Relaxed surfaces of RhRu3 (Amm2)

Miller indices refer to the conventional cell with roughly a = 8.6 Å, b = 8.1 Å, c = 4.7 Å. A slab's termination, or an adsorbate's site, needn't be the most stable one. Unless it was free, the lattice is the bulk crystal's, which may come from another functional.

A (100) slab (6 Rh and 18 Ru atoms), relaxed in r2SCAN with the first 12 atoms held:
24
Lattice="4.6826 0 0 2.3413 4.0559 0 0 0 29.3688" pbc="T T F"
Ru 0.011 0 11.485
Ru 2.337 1.362 11.485
Ru 4.679 2.694 11.485
Rh 3.117 0 13.61
Ru 0.784 1.356 13.605
Ru 3.125 2.699 13.605
Rh 0.009 0 15.759
Ru 2.334 1.362 15.759
Ru 4.675 2.694 15.759
Rh 3.117 0 17.908
Ru 0.784 1.356 17.913
Ru 3.125 2.699 17.913
Rh 0.021 0 7.228
Ru 2.337 1.37 7.289
Ru 4.678 2.686 7.289
Ru 0.784 1.35 9.349
Ru 3.126 2.706 9.349
Rh 3.121 0 9.372
Ru 0.006 0 20.034
Ru 2.338 1.358 20.04
Ru 4.68 2.698 20.04
Rh 3.121 0 22.138
Ru 0.78 1.352 22.078
Ru 3.122 2.704 22.078

A (031) slab (15 Rh and 45 Ru atoms), relaxed in r2SCAN with the first 24 atoms held:
60
Lattice="8.1108 0 0 0 8.5491 0 0 0 24.5765" pbc="T T F"
Ru 1.353 0 10.323
Rh 4.047 0 10.339
Ru 6.77 0 10.34
Ru 1.35 4.275 10.324
Ru 4.045 4.275 10.34
Ru 6.767 4.275 10.342
Rh 1.356 2.149 11.893
Ru 4.055 2.154 11.901
Ru 6.754 2.154 11.893
Rh 1.356 6.4 11.893
Ru 4.055 6.395 11.901
Ru 6.754 6.395 11.893
Ru 2.715 0 12.681
Ru 5.408 0 12.664
Rh 8.103 0 12.681
Ru 2.712 4.275 12.683
Ru 5.405 4.275 12.665
Ru 8.101 4.275 12.682
Rh 5.412 2.149 14.235
Ru 0 2.154 14.243
Ru 2.699 2.154 14.235
Ru 0 6.395 14.243
Ru 2.699 6.395 14.235
Rh 5.412 6.4 14.235
Rh 1.376 2.16 7.309
Rh 1.376 6.389 7.309
Ru 4.059 2.133 7.366
Ru 6.736 2.156 7.359
Ru 4.059 6.416 7.366
Ru 6.736 6.393 7.359
Rh 0.004 0 7.966
Ru 2.727 0 8.012
Ru 5.423 0 8.027
Ru 2.735 4.275 8.001
Ru 5.407 4.275 8.014
Ru 8.096 4.275 8.011
Ru 0.017 2.146 9.559
Ru 2.677 2.158 9.559
Rh 5.413 2.152 9.578
Ru 0.017 6.403 9.559
Ru 2.677 6.391 9.559
Rh 5.413 6.397 9.578
Ru 1.337 0 15.016
Rh 4.048 0 14.996
Ru 6.792 0 15.004
Ru 1.348 4.275 15.036
Ru 4.039 4.275 15.016
Ru 6.774 4.275 15.023
Rh 1.349 2.147 16.611
Ru 4.049 2.154 16.562
Ru 6.74 2.154 16.568
Rh 1.349 6.402 16.611
Ru 4.049 6.395 16.562
Ru 6.74 6.395 16.568
Ru 2.752 0 17.199
Ru 5.408 0 17.19
Ru 2.76 4.275 17.238
Ru 5.396 4.275 17.227
Ru 8.055 4.275 17.226
Rh 8.06 0 17.258

A (001) slab (15 Rh and 45 Ru atoms), relaxed in r2SCAN with the first 24 atoms held:
60
Lattice="8.1119 0 0 0 8.5491 0 0 0 24.5758" pbc="T T F"
Rh 0 2.149 10.334
Ru 2.699 2.154 10.342
Ru 5.412 2.154 10.342
Rh 0 6.4 10.334
Ru 2.699 6.395 10.342
Ru 5.412 6.395 10.342
Rh 0 0 11.909
Ru 2.694 0 11.893
Ru 5.418 0 11.893
Ru 0 4.275 11.911
Ru 2.694 4.275 11.896
Ru 5.418 4.275 11.896
Rh 4.056 2.149 12.675
Ru 1.356 2.154 12.683
Ru 6.755 2.154 12.683
Ru 1.356 6.395 12.683
Rh 4.056 6.4 12.675
Ru 6.755 6.395 12.683
Ru 1.362 0 14.234
Rh 4.056 0 14.25
Ru 6.75 0 14.234
Ru 1.362 4.275 14.237
Ru 6.75 4.275 14.237
Ru 4.056 4.275 14.252
Rh 0 0 7.328
Ru 2.652 4.275 7.345
Ru 5.46 4.275 7.345
Ru 2.642 0 7.385
Ru 5.47 0 7.385
Ru 0 4.275 7.36
Rh 4.056 2.148 7.967
Ru 1.355 2.15 8.001
Ru 6.757 2.15 8.001
Ru 1.355 6.399 8.001
Rh 4.056 6.401 7.967
Ru 6.757 6.399 8.001
Ru 4.056 4.275 9.544
Ru 1.341 0 9.572
Rh 4.056 0 9.56
Ru 6.771 0 9.572
Ru 1.36 4.275 9.556
Ru 6.752 4.275 9.556
Rh 0 2.139 15.006
Ru 2.718 2.158 15.016
Ru 5.393 2.158 15.016
Rh 0 6.41 15.006
Ru 2.718 6.391 15.016
Ru 5.393 6.391 15.016
Rh 0 0 16.607
Ru 2.685 0 16.565
Ru 5.427 0 16.565
Ru 0 4.275 16.552
Ru 2.697 4.275 16.586
Ru 5.414 4.275 16.586
Ru 1.38 2.158 17.212
Ru 6.732 2.158 17.212
Ru 1.38 6.391 17.212
Ru 6.732 6.391 17.212
Rh 4.056 2.132 17.259
Rh 4.056 6.417 17.259

A (101) slab (15 Rh and 45 Ru atoms), relaxed in r2SCAN with the first 12 atoms held:
60
Lattice="8.1119 0 0 0 9.7474 0 0 0 22.9962" pbc="T T F"
Rh 0 3.382 11.317
Ru 2.699 3.391 11.322
Ru 5.412 3.391 11.322
Ru 1.356 8.234 11.338
Rh 4.056 8.235 11.328
Ru 6.755 8.234 11.338
Ru 1.362 1.121 11.663
Rh 4.056 1.129 11.677
Ru 6.75 1.121 11.663
Ru 0 6.004 11.679
Ru 2.694 5.997 11.666
Ru 5.418 5.997 11.666
Rh 0 1.147 7.26
Ru 2.704 1.115 7.333
Ru 5.408 1.115 7.333
Ru 1.357 5.982 7.334
Rh 4.056 5.972 7.283
Ru 6.755 5.982 7.334
Ru 0 3.781 7.61
Ru 2.68 3.768 7.595
Ru 5.431 3.768 7.595
Rh 4.056 8.64 7.568
Ru 1.358 8.668 7.614
Ru 6.754 8.668 7.614
Rh 4.056 2.234 9.269
Ru 1.357 2.251 9.253
Ru 6.755 2.251 9.253
Rh 0 7.085 9.277
Ru 2.703 7.09 9.269
Ru 5.409 7.09 9.269
Ru 1.359 4.865 9.586
Ru 4.056 4.856 9.59
Ru 6.753 4.865 9.586
Rh 0 9.735 9.599
Ru 2.711 9.736 9.589
Ru 5.401 9.736 9.589
Ru 1.345 4.529 13.394
Rh 4.056 4.529 13.381
Ru 6.767 4.529 13.394
Rh 0 9.384 13.39
Ru 2.718 9.366 13.419
Ru 5.394 9.366 13.419
Rh 0 2.28 13.721
Ru 2.697 2.27 13.731
Ru 5.415 2.27 13.731
Ru 4.056 7.144 13.741
Ru 1.363 7.147 13.75
Ru 6.748 7.147 13.75
Ru 1.356 0.708 15.386
Rh 4.056 0.729 15.433
Ru 6.756 0.708 15.386
Rh 0 5.622 15.427
Ru 2.712 5.594 15.388
Ru 5.4 5.594 15.388
Ru 1.349 3.378 15.653
Rh 4.056 3.378 15.728
Ru 6.763 3.378 15.653
Ru 2.697 8.25 15.674
Ru 5.415 8.25 15.674
Ru 0 8.278 15.676

A (100) slab (3 Rh and 9 Ru atoms), relaxed in r2SCAN with the first 6 atoms held:
12
Lattice="4.6826 0 0 2.3413 4.0559 0 0 0 20.8198" pbc="T T F"
Rh 0.014 0 5.989
Ru 2.333 1.369 6.048
Ru 4.674 2.687 6.048
Rh 3.117 0 8.109
Ru 0.784 1.356 8.114
Ru 3.125 2.699 8.114
Ru 0.006 0 10.243
Ru 2.337 1.358 10.256
Ru 4.678 2.698 10.256
Ru 5.46 1.353 12.284
Ru 3.119 2.703 12.284
Rh 3.117 0 12.352

A (100) slab with F added as an adsorbate (1 F, 9 Rh and 27 Ru atoms), relaxed in r2SCAN with the first 18 atoms held:
37
Lattice="7.0238 4.0559 0 -7.0238 4.0559 0 0 0 20.8198" pbc="T T F"
Ru 0.78 1.354 6.049
Ru -1.561 2.702 6.049
Ru 3.122 2.702 6.049
Rh -3.905 4.056 5.984
Rh 0.777 4.056 5.984
Rh 5.46 4.056 5.984
Ru -1.561 5.41 6.049
Ru 3.122 5.41 6.049
Ru 0.78 6.758 6.049
Ru -2.345 1.362 8.085
Ru 2.337 1.362 8.085
Ru -0.004 2.694 8.085
Ru -7.012 4.056 8.085
Ru -2.33 4.056 8.085
Ru 2.353 4.056 8.085
Ru -0.004 5.418 8.085
Ru -2.345 6.75 8.085
Ru 2.337 6.75 8.085
Ru 0.789 1.366 10.223
Ru -1.554 2.708 10.213
Ru 3.132 2.698 10.226
Rh -3.908 4.049 10.201
Rh 0.784 4.056 10.218
Rh 5.454 4.06 10.2
Ru -1.553 5.409 10.226
Ru 3.127 5.399 10.242
Ru 0.782 6.753 10.247
Ru -2.327 1.397 12.287
Ru 2.364 1.366 12.273
Ru -0.033 2.69 12.308
Rh 2.361 4.043 12.337
Rh -2.352 4.094 12.326
Ru -0.006 5.41 12.28
Ru -2.346 6.733 12.276
Ru 2.342 6.732 12.277
Rh 0.048 8.073 12.326
F -0.902 1.735 13.959

A (100) slab with F added as an adsorbate (1 F, 9 Rh and 27 Ru atoms), relaxed in r2SCAN with the first 18 atoms held:
37
Lattice="7.0238 4.0559 0 -7.0238 4.0559 0 0 0 20.8198" pbc="T T F"
Ru -2.35 1.369 6.048
Ru 2.333 1.369 6.048
Ru -0.009 2.687 6.048
Rh -7.009 4.056 5.989
Rh -2.327 4.056 5.989
Rh 2.356 4.056 5.989
Ru -0.009 5.425 6.048
Ru -2.35 6.743 6.048
Ru 2.333 6.743 6.048
Ru 0.784 1.356 8.114
Ru -1.558 2.699 8.114
Ru 3.125 2.699 8.114
Rh -3.907 4.056 8.109
Rh 0.775 4.056 8.109
Rh 5.458 4.056 8.109
Ru -1.558 5.412 8.114
Ru 3.125 5.412 8.114
Ru 0.784 6.755 8.114
Ru 2.333 1.36 10.246
Ru -0.005 2.694 10.245
Ru -7.014 4.058 10.233
Ru -2.332 4.065 10.238
Ru 2.343 4.056 10.247
Ru -0.011 5.411 10.249
Ru -2.342 6.75 10.249
Ru -2.344 1.354 10.26
Ru 2.341 6.758 10.259
Ru 0.777 1.35 12.283
Ru -1.568 2.685 12.274
Ru 3.105 2.717 12.274
Rh -3.927 4.043 12.34
Rh 0.8 4.042 12.339
Rh 5.459 4.084 12.339
Ru -1.563 5.408 12.292
Ru 3.119 5.408 12.273
Ru 0.797 6.766 12.273
F -1.556 5.404 14.225
